Relaxed structures: Fr2ZnF5

A uniaxial stress strained Fr2ZnF5 along [110]. Positive strain is tensile. Indices refer to the conventional cell of the ordered crystal (P4/mmm). The atoms and the rest of the lattice relaxed, so that the only stress is the imposed one.

Fr2ZnF5 (P4/mmm), relaxed in r2SCAN+SOC (our DFT code):
{"group": "P4/mmm", "cell": {"a": 6.586, "c": 4.172}, "sites": [["F", "1b", 0, 0, 0.5], ["F", "4j", 0.2035, 0.2035, 0], ["Fr", "2e", 0, 0.5, 0.5], ["Zn", "1a", 0, 0, 0]]}

Fr2ZnF5 (P4/mmm), relaxed in TM (VASP):
{"group": "P4/mmm", "cell": {"a": 6.479, "c": 4.171}, "sites": [["F", "1b", 0, 0, 0.5], ["F", "4j", 0.2099, 0.2099, 0], ["Fr", "2e", 0, 0.5, 0.5], ["Zn", "1a", 0, 0, 0]]}

Fr2ZnF5 (P4/mmm), relaxed in HSE06 (our DFT code):
{"group": "P4/mmm", "cell": {"a": 6.588, "c": 4.279}, "sites": [["F", "1b", 0, 0, 0.5], ["F", "4j", 0.2031, 0.2031, 0], ["Fr", "2e", 0, 0.5, 0.5], ["Zn", "1a", 0, 0, 0]]}

Fr2ZnF5 (P4/mmm), -2% uniaxial strain along [110], relaxed in r2SCAN (our DFT code):
{"group": "Cmmm", "cell": {"a": 9.125, "b": 9.411, "c": 4.198}, "sites": [["F", "2d", 0, 0, 0.5], ["F", "4g", 0.2068, 0, 0], ["F", "4i", 0, 0.2013, 0], ["Fr", "4f", 0.25, 0.25, 0.5], ["Zn", "2a", 0, 0, 0]]}

Fr2ZnF5 (P4/mmm), -2% uniaxial strain along [110], relaxed in PBEsol (our DFT code):
{"group": "Cmmm", "cell": {"a": 9.064, "b": 9.327, "c": 4.173}, "sites": [["F", "2d", 0, 0, 0.5], ["F", "4g", 0.2092, 0, 0], ["F", "4i", 0, 0.2041, 0], ["Fr", "4f", 0.25, 0.25, 0.5], ["Zn", "2a", 0, 0, 0]]}

Fr2ZnF5 (P4/mmm), -2% uniaxial strain along [110], relaxed in r2SCAN+SOC (our DFT code):
{"group": "Cmmm", "cell": {"a": 9.124, "b": 9.396, "c": 4.19}, "sites": [["F", "2d", 0, 0, 0.5], ["F", "4g", 0.207, 0, 0], ["F", "4i", 0, 0.2018, 0], ["Fr", "4f", 0.25, 0.25, 0.5], ["Zn", "2a", 0, 0, 0]]}

Fr2ZnF5 (P4/mmm), -2% uniaxial strain along [110], relaxed in HSE06 (our DFT code):
{"group": "Cmmm", "cell": {"a": 9.125, "b": 9.413, "c": 4.296}, "sites": [["F", "2d", 0, 0, 0.5], ["F", "4g", 0.2067, 0, 0], ["F", "4i", 0, 0.2012, 0], ["Fr", "4f", 0.25, 0.25, 0.5], ["Zn", "2a", 0, 0, 0]]}

Fr2ZnF5 (P4/mmm), -1% uniaxial strain along [110], relaxed in r2SCAN (our DFT code):
{"group": "Cmmm", "cell": {"a": 9.218, "b": 9.357, "c": 4.191}, "sites": [["F", "2d", 0, 0, 0.5], ["F", "4g", 0.2051, 0, 0], ["F", "4i", 0, 0.2024, 0], ["Fr", "4f", 0.25, 0.25, 0.5], ["Zn", "2a", 0, 0, 0]]}

Fr2ZnF5 (P4/mmm), -1% uniaxial strain along [110], relaxed in PBEsol (our DFT code):
{"group": "Cmmm", "cell": {"a": 9.157, "b": 9.274, "c": 4.162}, "sites": [["F", "2d", 0, 0, 0.5], ["F", "4g", 0.2075, 0, 0], ["F", "4i", 0, 0.2052, 0], ["Fr", "4f", 0.25, 0.25, 0.5], ["Zn", "2a", 0, 0, 0]]}

Fr2ZnF5 (P4/mmm), -1% uniaxial strain along [110], relaxed in r2SCAN+SOC (our DFT code):
{"group": "Cmmm", "cell": {"a": 9.217, "b": 9.353, "c": 4.182}, "sites": [["F", "2d", 0, 0, 0.5], ["F", "4g", 0.2052, 0, 0], ["F", "4i", 0, 0.2027, 0], ["Fr", "4f", 0.25, 0.25, 0.5], ["Zn", "2a", 0, 0, 0]]}

Fr2ZnF5 (P4/mmm), -1% uniaxial strain along [110], relaxed in HSE06 (our DFT code):
{"group": "Cmmm", "cell": {"a": 9.218, "b": 9.36, "c": 4.289}, "sites": [["F", "2d", 0, 0, 0.5], ["F", "4g", 0.2049, 0, 0], ["F", "4i", 0, 0.2022, 0], ["Fr", "4f", 0.25, 0.25, 0.5], ["Zn", "2a", 0, 0, 0]]}

Fr2ZnF5 (P4/mmm), +1% uniaxial strain along [110], relaxed in r2SCAN (our DFT code):
{"group": "Cmmm", "cell": {"a": 9.294, "b": 9.404, "c": 4.171}, "sites": [["F", "2d", 0, 0, 0.5], ["F", "4g", 0.2037, 0, 0], ["F", "4i", 0, 0.2017, 0], ["Fr", "4f", 0.25, 0.25, 0.5], ["Zn", "2a", 0, 0, 0]]}

Fr2ZnF5 (P4/mmm), +1% uniaxial strain along [110], relaxed in PBEsol (our DFT code):
{"group": "Cmmm", "cell": {"a": 9.23, "b": 9.342, "c": 4.143}, "sites": [["F", "2d", 0, 0, 0.5], ["F", "4g", 0.2062, 0, 0], ["F", "4i", 0, 0.2041, 0], ["Fr", "4f", 0.25, 0.25, 0.5], ["Zn", "2a", 0, 0, 0]]}

Fr2ZnF5 (P4/mmm), +1% uniaxial strain along [110], relaxed in r2SCAN+SOC (our DFT code):
{"group": "Cmmm", "cell": {"a": 9.282, "b": 9.404, "c": 4.163}, "sites": [["F", "2d", 0, 0, 0.5], ["F", "4g", 0.2041, 0, 0], ["F", "4i", 0, 0.2019, 0], ["Fr", "4f", 0.25, 0.25, 0.5], ["Zn", "2a", 0, 0, 0]]}

Fr2ZnF5 (P4/mmm), +1% uniaxial strain along [110], relaxed in HSE06 (our DFT code):
{"group": "Cmmm", "cell": {"a": 9.283, "b": 9.404, "c": 4.275}, "sites": [["F", "2d", 0, 0, 0.5], ["F", "4g", 0.2037, 0, 0], ["F", "4i", 0, 0.2015, 0], ["Fr", "4f", 0.25, 0.25, 0.5], ["Zn", "2a", 0, 0, 0]]}

Fr2ZnF5 (P4/mmm), +2% uniaxial strain along [110], relaxed in r2SCAN (our DFT code):
{"group": "Cmmm", "cell": {"a": 9.252, "b": 9.497, "c": 4.163}, "sites": [["F", "2d", 0, 0, 0.5], ["F", "4g", 0.2045, 0, 0], ["F", "4i", 0, 0.2, 0], ["Fr", "4f", 0.25, 0.25, 0.5], ["Zn", "2a", 0, 0, 0]]}

Fr2ZnF5 (P4/mmm), +2% uniaxial strain along [110], relaxed in PBEsol (our DFT code):
{"group": "Cmmm", "cell": {"a": 9.182, "b": 9.434, "c": 4.133}, "sites": [["F", "2d", 0, 0, 0.5], ["F", "4g", 0.2072, 0, 0], ["F", "4i", 0, 0.2025, 0], ["Fr", "4f", 0.25, 0.25, 0.5], ["Zn", "2a", 0, 0, 0]]}

Fr2ZnF5 (P4/mmm), +2% uniaxial strain along [110], relaxed in r2SCAN+SOC (our DFT code):
{"group": "Cmmm", "cell": {"a": 9.236, "b": 9.497, "c": 4.155}, "sites": [["F", "2d", 0, 0, 0.5], ["F", "4g", 0.205, 0, 0], ["F", "4i", 0, 0.2002, 0], ["Fr", "4f", 0.25, 0.25, 0.5], ["Zn", "2a", 0, 0, 0]]}

Fr2ZnF5 (P4/mmm), +2% uniaxial strain along [110], relaxed in TM (VASP):
{"group": "Cmmm", "cell": {"a": 9.079, "b": 9.336, "c": 4.153}, "sites": [["F", "2d", 0, 0, 0.5], ["F", "4g", 0.2118, 0, 0], ["F", "4i", 0, 0.2064, 0], ["Fr", "4f", 0.25, 0.25, 0.5], ["Zn", "2a", 0, 0, 0]]}

Fr2ZnF5 (P4/mmm), +2% uniaxial strain along [110], relaxed in HSE06 (our DFT code):
{"group": "Cmmm", "cell": {"a": 9.235, "b": 9.497, "c": 4.268}, "sites": [["F", "2d", 0, 0, 0.5], ["F", "4g", 0.2045, 0, 0], ["F", "4i", 0, 0.2, 0], ["Fr", "4f", 0.25, 0.25, 0.5], ["Zn", "2a", 0, 0, 0]]}

Fr2ZnF5 (P4/mmm), +2% uniaxial strain along [110], other dimensions held, relaxed in r2SCAN (our DFT code):
{"group": "Cmmm", "cell": {"a": 9.311, "b": 9.497, "c": 4.187}, "sites": [["F", "2d", 0, 0, 0.5], ["F", "4g", 0.2033, 0, 0], ["F", "4i", 0, 0.1999, 0], ["Fr", "4f", 0.25, 0.25, 0.5], ["Zn", "2a", 0, 0, 0]]}

Fr2ZnF5 (P4/mmm), +2% uniaxial strain along [110], other dimensions held, relaxed in PBEsol (our DFT code):
{"group": "Cmmm", "cell": {"a": 9.249, "b": 9.434, "c": 4.153}, "sites": [["F", "2d", 0, 0, 0.5], ["F", "4g", 0.2057, 0, 0], ["F", "4i", 0, 0.2023, 0], ["Fr", "4f", 0.25, 0.25, 0.5], ["Zn", "2a", 0, 0, 0]]}

Fr2ZnF5 (P4/mmm), +2% uniaxial strain along [110], other dimensions held, relaxed in r2SCAN+SOC (our DFT code):
{"group": "Cmmm", "cell": {"a": 9.311, "b": 9.497, "c": 4.174}, "sites": [["F", "2d", 0, 0, 0.5], ["F", "4g", 0.2034, 0, 0], ["F", "4i", 0, 0.2001, 0], ["Fr", "4f", 0.25, 0.25, 0.5], ["Zn", "2a", 0, 0, 0]]}

Fr2ZnF5 (P4/mmm), +2% uniaxial strain along [110], other dimensions held, relaxed in HSE06 (our DFT code):
{"group": "Cmmm", "cell": {"a": 9.311, "b": 9.497, "c": 4.284}, "sites": [["F", "2d", 0, 0, 0.5], ["F", "4g", 0.203, 0, 0], ["F", "4i", 0, 0.1999, 0], ["Fr", "4f", 0.25, 0.25, 0.5], ["Zn", "2a", 0, 0, 0]]}
